Relaxed structures: Ni(001) on HfO2(001) (baddeleyite structure)

The metal film is strained to fit the substrate, and the learned potential PET-MAD placed it. DFT then relaxed the substrate's upper half and the film's two nearest planes, with the rest of the film rigid.

The substrate's slab alone (16 Hf and 32 O atoms), relaxed in r2SCAN+rVV10:
48
Lattice="5.0923 5.1839 0 -5.0923 5.1839 0 0 0 27.7823" pbc="T T F"
O 1.488 1.514 5.5
O 1.488 6.698 5.5
O -1.298 4.166 5.854
O 3.795 4.166 5.854
Hf -4.824 5.423 6.414
Hf 0.268 5.423 6.414
Hf -2.47 2.763 6.657
Hf 2.623 2.763 6.657
O -0.964 1.546 7.155
O -0.964 6.729 7.155
O 1.038 3.871 7.583
O 1.039 9.055 7.583
O -3.684 6.386 8.057
O 1.408 6.386 8.057
O -1.736 3.508 8.587
O 3.356 3.508 8.587
Hf -0.063 2.372 8.974
Hf -0.063 7.555 8.974
Hf -2.92 4.947 9.362
Hf 2.172 4.947 9.362
O -1.264 6.111 9.732
O 3.828 6.111 9.732
O 0.587 3.844 10.377
O 0.587 9.028 10.377
O 1.056 1.32 10.68
O 1.056 6.504 10.68
O -2.148 4.243 11.218
O 2.944 4.243 11.218
Hf -0.511 5.419 11.625
Hf 4.582 5.419 11.625
Hf 1.735 2.82 12.008
Hf 1.735 8.004 12.008
O -1.695 6.852 12.402
O 3.397 6.852 12.402
O 0.267 3.987 12.916
O 0.267 9.171 12.916
O 0.622 1.321 13.426
O 0.622 6.504 13.426
O -2.45 3.656 13.817
O 2.643 3.656 13.817
Hf -0.957 2.424 14.332
Hf -0.957 7.608 14.332
Hf -3.688 4.953 14.572
Hf 1.404 4.953 14.572
O -2.131 6.213 15.142
O 2.962 6.213 15.142
O 0.181 3.678 15.48
O 0.181 8.862 15.48

The strained film alone (36 Ni atoms), relaxed in r2SCAN+rVV10:
36
Lattice="5.0923 5.1839 0 -5.0923 5.1839 0 0 0 27.7823" pbc="T T F"
Ni 0.173 1.245 17.627
Ni -1.524 2.973 17.627
Ni 1.87 2.973 17.627
Ni -3.222 4.701 17.627
Ni 0.173 4.701 17.627
Ni 3.568 4.701 17.627
Ni -1.524 6.429 17.627
Ni 1.87 6.429 17.627
Ni 0.173 8.157 17.627
Ni 0.173 2.973 19.326
Ni -1.524 4.701 19.326
Ni 1.87 4.701 19.326
Ni -3.222 6.429 19.326
Ni 0.173 6.429 19.326
Ni 3.568 6.429 19.326
Ni -1.524 8.157 19.326
Ni 1.87 8.157 19.326
Ni 0.173 9.885 19.326
Ni 0.172 1.244 21.113
Ni -1.525 2.972 21.113
Ni 1.87 2.972 21.113
Ni -3.222 4.7 21.113
Ni 0.172 4.7 21.113
Ni 3.567 4.7 21.113
Ni -1.525 6.428 21.113
Ni 1.87 6.428 21.113
Ni 0.172 8.156 21.113
Ni 0.172 2.973 22.846
Ni -1.525 4.7 22.846
Ni 1.87 4.7 22.846
Ni -3.222 6.428 22.846
Ni 0.172 6.428 22.846
Ni 3.567 6.428 22.846
Ni -1.525 8.156 22.846
Ni 1.87 8.156 22.846
Ni 0.172 9.884 22.846
